Relaxed structures from a DFT study of CH3N adsorbed on Ru/Si-terminated CsCl-type RuSi(110)

They can include metastable forms and reference structures, such as a clean host or a free molecule. Learned potentials proposed many of the starting structures, and made any amorphous part.

A slab (CH3NRu32Si32), relaxed in rev-vdW-DF2 with the first 32 atoms held:
69
Lattice="10.1525 0 0 -3.3842 9.5719 0 0 0 22.5" pbc="T T F"
Ru 0.846 1.196 6
Si 3.384 1.196 6
Ru 5.922 1.196 6
Si 8.46 1.196 6
Si 0 3.59 6
Ru 2.538 3.59 6
Si 5.076 3.59 6
Ru 7.614 3.59 6
Ru -0.846 5.982 6
Si 1.692 5.982 6
Ru 4.23 5.982 6
Si 6.768 5.982 6
Si -1.692 8.375 6
Ru 0.846 8.375 6
Si 3.384 8.375 6
Ru 5.922 8.375 6
Si 0 0 8.072
Ru 2.538 0 8.072
Si 5.076 0 8.072
Ru 7.614 0 8.072
Ru -0.846 2.393 8.072
Si 1.692 2.393 8.072
Ru 4.23 2.393 8.072
Si 6.768 2.393 8.072
Si -1.692 4.786 8.072
Ru 0.846 4.786 8.072
Si 3.384 4.786 8.072
Ru 5.922 4.786 8.072
Ru -2.538 7.179 8.072
Si 0 7.179 8.072
Ru 2.538 7.179 8.072
Si 5.076 7.179 8.072
Ru 0.855 1.184 10.092
Ru 5.933 1.201 10.088
Ru 2.552 3.585 10.092
Ru 7.631 3.6 10.146
Ru -0.851 5.963 10.146
Ru 4.21 6 10.079
Ru 0.846 8.364 10.088
Ru 5.899 8.389 10.079
Si 3.4 1.186 10.184
Si 8.464 1.197 10.175
Si 0.016 3.578 10.164
Si 5.069 3.588 10.163
Si 1.693 5.979 10.175
Si 6.725 6.013 10.168
Si -1.693 8.382 10.163
Si 3.381 8.378 10.184
Ru 7.62 0.024 12.127
Ru 4.272 2.388 12.129
Ru 5.83 4.79 12.113
Ru 2.517 7.166 12.127
Ru 7.58 7.264 12.113
Ru -0.828 9.534 12.128
Si 1.804 2.314 12.221
Ru -0.731 2.371 12.154
Ru 0.904 4.686 12.154
Si 5.063 7.189 12.236
Si 1.697 9.568 12.225
Si 0.012 0.053 12.347
Si 6.815 2.421 12.266
Si 3.338 4.756 12.347
Si 8.202 4.968 12.262
Si -0.011 7.125 12.266
N -0.791 4.148 13.296
C -0.801 4.16 14.758
H 0.049 3.577 15.141
H 8.414 3.718 15.138
H -0.721 5.196 15.13

A slab (CH3NRu32Si32), relaxed in rev-vdW-DF2 with the first 32 atoms held:
69
Lattice="10.1525 0 0 -3.3842 9.5719 0 0 0 22.5" pbc="T T F"
Ru 0.846 1.196 6
Si 3.384 1.196 6
Ru 5.922 1.196 6
Si 8.46 1.196 6
Si 0 3.59 6
Ru 2.538 3.59 6
Si 5.076 3.59 6
Ru 7.614 3.59 6
Ru -0.846 5.982 6
Si 1.692 5.982 6
Ru 4.23 5.982 6
Si 6.768 5.982 6
Si -1.692 8.375 6
Ru 0.846 8.375 6
Si 3.384 8.375 6
Ru 5.922 8.375 6
Si 0 0 8.072
Ru 2.538 0 8.072
Si 5.076 0 8.072
Ru 7.614 0 8.072
Ru -0.846 2.393 8.072
Si 1.692 2.393 8.072
Ru 4.23 2.393 8.072
Si 6.768 2.393 8.072
Si -1.692 4.786 8.072
Ru 0.846 4.786 8.072
Si 3.384 4.786 8.072
Ru 5.922 4.786 8.072
Ru -2.538 7.179 8.072
Si 0 7.179 8.072
Ru 2.538 7.179 8.072
Si 5.076 7.179 8.072
Ru 0.846 1.196 10.106
Ru 5.922 1.197 10.091
Ru 2.541 3.587 10.083
Ru 7.611 3.586 10.064
Ru 4.23 5.983 10.106
Ru 0.849 8.38 10.064
Ru 5.92 8.377 10.081
Si 3.391 1.195 10.177
Si 8.454 1.198 10.176
Si 0.005 3.581 10.182
Si 5.08 3.584 10.177
Ru -0.846 5.982 10.153
Si 1.702 5.981 10.182
Si 6.761 5.982 10.18
Si -1.694 8.382 10.18
Si 3.381 8.381 10.176
Ru 4.225 2.397 12.123
Ru 9.274 2.415 12.125
Ru 0.912 4.74 12.12
Ru 5.953 4.766 12.127
Ru 2.506 7.203 12.125
Ru 7.532 7.237 12.119
Ru -0.816 9.549 12.127
Ru 4.235 9.569 12.121
Si -0.001 0.028 12.272
Si 5.099 0.034 12.288
Si 1.689 2.376 12.268
Si 6.745 2.361 12.288
Si 3.399 4.794 12.268
Si 8.455 4.784 12.28
Si -0.001 7.184 12.28
Si 5.05 7.171 12.271
N -0.746 5.91 13.394
C -0.677 5.862 14.865
H -0.711 4.816 15.207
H 0.266 6.314 15.21
H -1.52 6.411 15.308

A slab (CH3NRu32Si32), relaxed in rev-vdW-DF2 with the first 32 atoms held:
69
Lattice="10.1525 0 0 -3.3842 9.5719 0 0 0 22.5" pbc="T T F"
Ru 0.846 1.196 6
Si 3.384 1.196 6
Ru 5.922 1.196 6
Si 8.46 1.196 6
Si 0 3.59 6
Ru 2.538 3.59 6
Si 5.076 3.59 6
Ru 7.614 3.59 6
Ru -0.846 5.982 6
Si 1.692 5.982 6
Ru 4.23 5.982 6
Si 6.768 5.982 6
Si -1.692 8.375 6
Ru 0.846 8.375 6
Si 3.384 8.375 6
Ru 5.922 8.375 6
Si 0 0 8.072
Ru 2.538 0 8.072
Si 5.076 0 8.072
Ru 7.614 0 8.072
Ru -0.846 2.393 8.072
Si 1.692 2.393 8.072
Ru 4.23 2.393 8.072
Si 6.768 2.393 8.072
Si -1.692 4.786 8.072
Ru 0.846 4.786 8.072
Si 3.384 4.786 8.072
Ru 5.922 4.786 8.072
Ru -2.538 7.179 8.072
Si 0 7.179 8.072
Ru 2.538 7.179 8.072
Si 5.076 7.179 8.072
Ru 0.837 1.209 10.092
Ru 5.912 1.192 10.088
Ru 2.562 3.577 10.079
Ru 7.615 3.601 10.088
Ru -0.842 6.002 10.146
Ru 4.251 5.965 10.079
Ru 0.829 8.365 10.146
Ru 5.908 8.381 10.092
Si 3.381 1.196 10.175
Si 8.445 1.208 10.184
Si 0.001 3.583 10.163
Si 5.079 3.588 10.184
Si 1.736 5.952 10.168
Si 6.768 5.986 10.175
Si -1.708 8.387 10.164
Si 3.391 8.377 10.163
Ru 7.573 0.005 12.129
Ru 4.225 2.369 12.127
Ru 9.288 2.431 12.129
Ru 0.881 4.701 12.113
Ru 5.944 4.8 12.127
Ru 2.63 7.175 12.113
Ru 2.424 0.022 12.154
Si 10.041 0.079 12.221
Si 6.763 2.397 12.226
Si 3.398 4.776 12.237
Ru 7.556 7.28 12.155
Si 1.679 2.34 12.347
Si -1.681 4.84 12.267
Si 0.258 6.996 12.261
Si 5.122 7.209 12.348
Si 1.645 9.544 12.266
N -0.901 7.817 13.295
C -0.887 7.81 14.758
H -0.984 6.778 15.136
H 0.06 8.236 15.133
H -1.724 8.41 15.141
